Relaxed crystal structures

Zr3Zn3O (Fd-3m), relaxed in r2SCAN:
{"group": "Fd-3m", "origin": 2, "cell": {"a": 12.082}, "sites": [["Zr", "48f", 0.4379, 0.125, 0.125], ["Zn", "16c", 0, 0, 0], ["Zn", "32e", 0.2061, 0.2061, 0.2061], ["O", "16d", 0.5, 0.5, 0.5]]}

Ta4Co2C (Fd-3m), relaxed in r2SCAN:
{"group": "Fd-3m", "origin": 2, "cell": {"a": 11.619}, "sites": [["Ta", "16c", 0, 0, 0], ["Ta", "48f", 0.4387, 0.125, 0.125], ["Co", "32e", 0.2076, 0.2076, 0.2076], ["C", "16d", 0.5, 0.5, 0.5]]}

Nb4Fe2N (Fd-3m), relaxed in r2SCAN:
{"group": "Fd-3m", "origin": 2, "cell": {"a": 11.686}, "sites": [["Nb", "16c", 0, 0, 0], ["Nb", "48f", 0.4402, 0.125, 0.125], ["Fe", "32e", 0.2065, 0.2065, 0.2065], ["N", "16d", 0.5, 0.5, 0.5]]}
